Relaxed structures: P4/nmm LaOBr(001) on Fm-3m Na2O(110)

6 cells of LaOBr(001) on 5 of Na2O(110), with [120] along [1-11]; the film is strained by +4.2% and −1.8% in the plane and −1.4% along its normal. The learned potential PET-MAD placed the film on the substrate, for up to three pairs of terminations. DFT then relaxed up to 6 Å on each side of the interface, with the rest of the substrate held and the rest of the film rigid, and the same atoms of each slab alone.

The interface (36 Br, 36 La, 100 Na and 86 O atoms), relaxed in r2SCAN+rVV10:
258
Lattice="-7.723 5.461 0 -3.8615 -10.922 0 0 0 53.76" pbc="T T F"
Na -3.859 -9.458 6.745
Na -7.721 -6.932 6.748
Na -3.86 -6.932 6.748
Na -7.72 -3.997 6.745
Na -3.859 -3.997 6.745
Na -7.721 -1.471 6.748
Na -3.86 -1.471 6.748
Na -7.72 1.464 6.745
Na -3.859 1.464 6.745
Na -7.721 3.99 6.748
O -5.791 -8.193 6.9
O -9.652 -2.732 6.9
O -5.79 -2.732 6.9
O -1.929 -2.732 6.9
O -5.791 2.729 6.9
O -7.723 -5.462 8.636
O -3.861 -5.462 8.636
O -7.723 -0.001 8.636
O -3.861 -0.001 8.636
O 0 -0.001 8.636
Na -9.654 -6.824 8.72
Na -5.792 -6.824 8.72
Na -9.653 -4.101 8.721
Na -5.791 -4.101 8.721
Na -1.93 -4.101 8.721
Na -9.654 -1.362 8.72
Na -5.792 -1.363 8.72
Na -1.931 -1.363 8.72
Na -5.791 1.36 8.721
Na -1.93 1.36 8.721
Na -3.861 -9.555 10.631
O -5.791 -8.192 10.649
Na -7.723 -6.829 10.631
Na -3.862 -6.829 10.631
Na -7.723 -4.093 10.631
Na -3.861 -4.093 10.631
O -9.652 -2.731 10.649
O -5.791 -2.731 10.649
O -1.929 -2.731 10.649
Na -7.723 -1.368 10.631
Na -3.862 -1.368 10.631
Na -7.723 1.367 10.631
Na -3.861 1.367 10.631
O -5.791 2.73 10.649
Na -7.723 4.093 10.631
Na -5.792 -6.826 12.551
O -7.723 -5.461 12.551
O -3.862 -5.461 12.551
Na -9.654 -4.096 12.551
Na -5.792 -4.096 12.551
Na -1.931 -4.096 12.551
Na -9.654 -1.365 12.551
Na -5.792 -1.365 12.551
Na -1.931 -1.365 12.551
O -7.723 0 12.551
O -3.862 0 12.551
O 0 0 12.551
Na -5.792 1.365 12.551
Na -1.931 1.365 12.551
Na -5.792 4.096 12.551
Na -3.862 -9.557 14.481
O -5.792 -8.191 14.481
Na -7.723 -6.826 14.481
Na -3.862 -6.826 14.481
Na -7.723 -4.096 14.481
Na -3.862 -4.096 14.481
O -9.654 -2.73 14.481
O -5.792 -2.73 14.481
O -1.931 -2.731 14.481
Na -7.723 -1.365 14.481
Na -3.862 -1.365 14.481
Na -7.723 1.365 14.481
Na -3.862 1.365 14.481
O -5.792 2.731 14.481
Na -7.723 4.096 14.481
Na -5.792 -6.826 16.412
O -7.723 -5.461 16.412
O -3.862 -5.461 16.412
Na -9.654 -4.096 16.412
Na -5.792 -4.096 16.412
Na -1.931 -4.096 16.412
Na -9.654 -1.365 16.412
Na -5.792 -1.365 16.412
Na -1.931 -1.365 16.412
O -7.723 0 16.412
O -3.862 0 16.412
O 0 0 16.412
Na -5.792 1.365 16.412
Na -1.931 1.365 16.412
Na -5.792 4.096 16.412
Na -3.862 -9.557 18.343
O -5.792 -8.191 18.343
Na -7.723 -6.826 18.343
Na -3.862 -6.826 18.343
Na -7.723 -4.096 18.343
Na -3.862 -4.096 18.343
O -9.654 -2.73 18.343
O -5.792 -2.73 18.343
O -1.931 -2.731 18.343
Na -7.723 -1.365 18.343
Na -3.862 -1.365 18.343
Na -7.723 1.365 18.343
Na -3.862 1.365 18.343
O -5.792 2.731 18.343
Na -7.723 4.096 18.343
O -7.723 -0.006 20.248
O -3.862 0.001 20.249
O -3.859 -10.916 20.255
Na -9.647 -6.82 20.291
Na -5.797 -6.822 20.299
O -7.724 -5.461 20.283
O -3.861 -5.466 20.268
Na -9.646 -4.098 20.294
Na -5.796 -4.103 20.297
Na -1.935 -4.102 20.285
Na -9.658 -1.364 20.288
Na -5.794 -1.366 20.276
Na -1.926 -1.36 20.283
Na -5.795 1.362 20.277
Na -1.927 1.364 20.282
Na -3.864 -9.55 22.197
Na -7.734 -6.836 22.249
Na -3.856 -6.821 22.225
Na -3.859 -4.078 22.217
Na -7.711 -1.39 22.181
Na -3.873 -1.381 22.176
Na -7.714 1.372 22.18
Na -3.871 1.382 22.174
Na -7.718 4.076 22.192
O -5.789 -8.176 22.278
Na -7.723 -4.106 22.252
O -5.798 -2.754 22.267
O -9.655 -2.739 22.295
O -1.929 -2.735 22.25
O -5.79 2.739 22.261
O -7.684 -0.005 23.97
O -3.878 0 23.973
O -0.04 -0.028 23.992
O -7.733 -5.489 24.115
O -3.831 -5.416 24.05
Na -5.791 -1.291 24.141
Na -1.967 -1.273 24.121
Na -9.618 -1.238 24.144
Na -5.772 1.265 24.132
Na -1.957 1.26 24.113
Na -9.676 -6.764 24.231
Na -5.769 -6.723 24.184
Na -9.686 -4.223 24.178
Na -5.796 -4.187 24.214
Na -1.886 -4.17 24.165
Br -6.687 -3.068 26.913
Br -4.929 2.338 26.911
Br -4.848 -6.921 27.009
Br -2.802 -1.398 27.012
Br -10.548 -4.911 27.067
Br -8.756 0.486 27.067
La -7.72 -5.883 28.494
La -3.836 -4.078 28.536
La -5.788 -0.422 28.548
La -5.769 -9.54 28.578
La -9.649 -2.246 28.6
La -7.722 3.213 28.57
O -6.771 -7.711 29.701
O -9.634 -6.8 29.71
O -2.909 -5.892 29.742
O -5.787 -4.979 29.672
O -8.646 -4.067 29.721
O -4.812 -2.249 29.705
O -7.702 -1.34 29.72
O -0.949 -0.43 29.741
O -3.857 0.484 29.69
O -6.746 1.394 29.723
O -3.856 -8.621 29.755
O -1.926 -3.16 29.753
La -4.84 -6.792 30.892
La -10.592 -4.986 30.899
La -6.734 -3.167 30.888
La -2.898 -1.344 30.898
La -8.677 0.484 30.903
La -4.813 2.311 30.891
Br -5.782 -9.53 32.365
Br -7.713 -5.889 32.365
Br -3.851 -4.069 32.365
Br -9.644 -2.249 32.365
Br -5.782 -0.428 32.365
Br -7.713 3.212 32.365
Br -4.817 -6.8 34.353
Br -10.609 -4.979 34.353
Br -6.747 -3.159 34.353
Br -2.886 -1.339 34.353
Br -8.678 0.482 34.353
Br -4.817 2.302 34.353
La -5.783 -9.53 35.833
La -7.713 -5.889 35.833
La -3.852 -4.069 35.833
La -9.644 -2.248 35.833
La -5.783 -0.428 35.833
La -7.713 3.213 35.833
O -3.853 -8.62 37.005
O -6.748 -7.709 37.008
O -9.646 -6.799 37.005
O -2.886 -5.889 37.008
O -5.784 -4.979 37.005
O -8.678 -4.068 37.008
O -1.923 -3.159 37.005
O -4.817 -2.248 37.008
O -7.715 -1.338 37.005
O -0.955 -0.428 37.008
O -3.853 0.482 37.005
O -6.748 1.393 37.008
La -4.816 -6.798 38.18
La -10.608 -4.977 38.18
La -6.746 -3.157 38.18
La -2.885 -1.337 38.18
La -8.677 0.484 38.18
La -4.816 2.304 38.18
Br -5.782 -9.53 39.66
Br -7.713 -5.889 39.66
Br -3.851 -4.069 39.66
Br -9.644 -2.249 39.66
Br -5.782 -0.428 39.66
Br -7.713 3.212 39.66
Br -4.817 -6.8 41.648
Br -10.609 -4.979 41.648
Br -6.747 -3.159 41.648
Br -2.886 -1.339 41.648
Br -8.678 0.482 41.648
Br -4.817 2.302 41.648
La -5.78 -9.527 43.124
La -7.71 -5.886 43.124
La -3.849 -4.066 43.124
La -9.641 -2.246 43.124
La -5.78 -0.425 43.124
La -7.71 3.215 43.124
O -3.848 -8.62 44.303
O -6.743 -7.708 44.306
O -9.64 -6.799 44.303
O -2.881 -5.888 44.306
O -5.778 -4.979 44.303
O -8.674 -4.068 44.306
O -1.917 -3.159 44.303
O -4.812 -2.247 44.306
O -7.709 -1.338 44.303
O -0.951 -0.427 44.306
O -3.848 0.482 44.303
O -6.743 1.393 44.306
La -4.812 -6.796 45.476
La -10.605 -4.976 45.476
La -6.743 -3.155 45.476
La -2.882 -1.335 45.476
La -8.674 0.485 45.476
La -4.812 2.306 45.476
Br -5.784 -9.529 47.053
Br -7.715 -5.889 47.053
Br -3.854 -4.068 47.053
Br -9.646 -2.248 47.053
Br -5.784 -0.428 47.053
Br -7.715 3.213 47.053

The strained slab of P4/nmm LaOBr(001) alone (36 Br, 36 La and 36 O atoms), relaxed in r2SCAN+rVV10:
108
Lattice="-7.723 5.461 0 -3.8615 -10.922 0 0 0 33.6" pbc="T T F"
Br -4.815 -6.804 6.764
Br -10.607 -4.984 6.764
Br -6.746 -3.164 6.764
Br -2.884 -1.343 6.764
Br -8.676 0.477 6.764
Br -4.815 2.297 6.764
La -5.779 -9.534 8.336
La -7.71 -5.893 8.336
La -3.849 -4.073 8.336
La -9.641 -2.253 8.336
La -5.779 -0.432 8.336
La -7.71 3.208 8.336
O -3.849 -8.624 9.504
O -6.745 -7.714 9.507
O -9.641 -6.804 9.504
O -2.884 -5.894 9.507
O -5.78 -4.984 9.504
O -8.676 -4.074 9.507
O -1.918 -3.163 9.504
O -4.815 -2.253 9.507
O -7.71 -1.343 9.504
O -0.953 -0.433 9.507
O -3.849 0.477 9.504
O -6.745 1.387 9.507
La -4.814 -6.803 10.677
La -10.607 -4.983 10.677
La -6.745 -3.163 10.677
La -2.884 -1.342 10.677
La -8.676 0.478 10.677
La -4.814 2.298 10.677
Br -5.781 -9.535 12.158
Br -7.712 -5.894 12.158
Br -3.85 -4.074 12.158
Br -9.642 -2.254 12.158
Br -5.781 -0.433 12.158
Br -7.712 3.208 12.158
Br -4.815 -6.804 14.146
Br -10.608 -4.984 14.146
Br -6.746 -3.163 14.146
Br -2.885 -1.343 14.146
Br -8.677 0.477 14.146
Br -4.815 2.298 14.146
La -5.781 -9.534 15.625
La -7.712 -5.894 15.625
La -3.851 -4.073 15.625
La -9.643 -2.253 15.625
La -5.781 -0.433 15.625
La -7.712 3.208 15.625
O -3.852 -8.624 16.798
O -6.746 -7.714 16.801
O -9.644 -6.804 16.798
O -2.885 -5.893 16.801
O -5.783 -4.984 16.798
O -8.677 -4.073 16.801
O -1.921 -3.163 16.798
O -4.816 -2.253 16.801
O -7.714 -1.343 16.798
O -0.954 -0.432 16.801
O -3.852 0.477 16.798
O -6.746 1.388 16.801
La -4.814 -6.802 17.972
La -10.607 -4.982 17.972
La -6.745 -3.162 17.972
La -2.884 -1.341 17.972
La -8.676 0.479 17.972
La -4.814 2.299 17.972
Br -5.781 -9.535 19.453
Br -7.712 -5.894 19.453
Br -3.85 -4.074 19.453
Br -9.642 -2.254 19.453
Br -5.781 -0.433 19.453
Br -7.712 3.208 19.453
Br -4.815 -6.804 21.441
Br -10.608 -4.984 21.441
Br -6.746 -3.163 21.441
Br -2.885 -1.343 21.441
Br -8.677 0.477 21.441
Br -4.815 2.298 21.441
La -5.778 -9.532 22.917
La -7.709 -5.891 22.917
La -3.848 -4.071 22.917
La -9.64 -2.25 22.917
La -5.778 -0.43 22.917
La -7.709 3.211 22.917
O -3.846 -8.624 24.095
O -6.742 -7.713 24.099
O -9.639 -6.804 24.095
O -2.88 -5.893 24.099
O -5.777 -4.984 24.095
O -8.672 -4.072 24.099
O -1.916 -3.163 24.095
O -4.811 -2.252 24.099
O -7.708 -1.343 24.095
O -0.949 -0.431 24.099
O -3.846 0.478 24.095
O -6.742 1.389 24.099
La -4.811 -6.801 25.269
La -10.603 -4.98 25.269
La -6.742 -3.16 25.269
La -2.88 -1.34 25.269
La -8.673 0.481 25.269
La -4.811 2.301 25.269
Br -5.783 -9.534 26.845
Br -7.714 -5.894 26.845
Br -3.852 -4.073 26.845
Br -9.645 -2.253 26.845
Br -5.783 -0.432 26.845
Br -7.714 3.208 26.845
